Relaxed structures: MgCuAsBr

In MgCuAsBr, every As atom was replaced by P, Sb or Bi. Each began in the structure of MgCuAsBr, and the atoms and the lattice relaxed within its symmetry.

MgCuPBr (P4/mmm), held on the lattice of MgCuAsBr, relaxed in PBE (VASP):
{"group": "P4/mmm", "cell": {"a": 3.906, "c": 5.278}, "sites": [["Br", "1b", 0, 0, 0.5], ["Cu", "1d", 0.5, 0.5, 0.5], ["Mg", "1a", 0, 0, 0], ["P", "1c", 0.5, 0.5, 0]]}
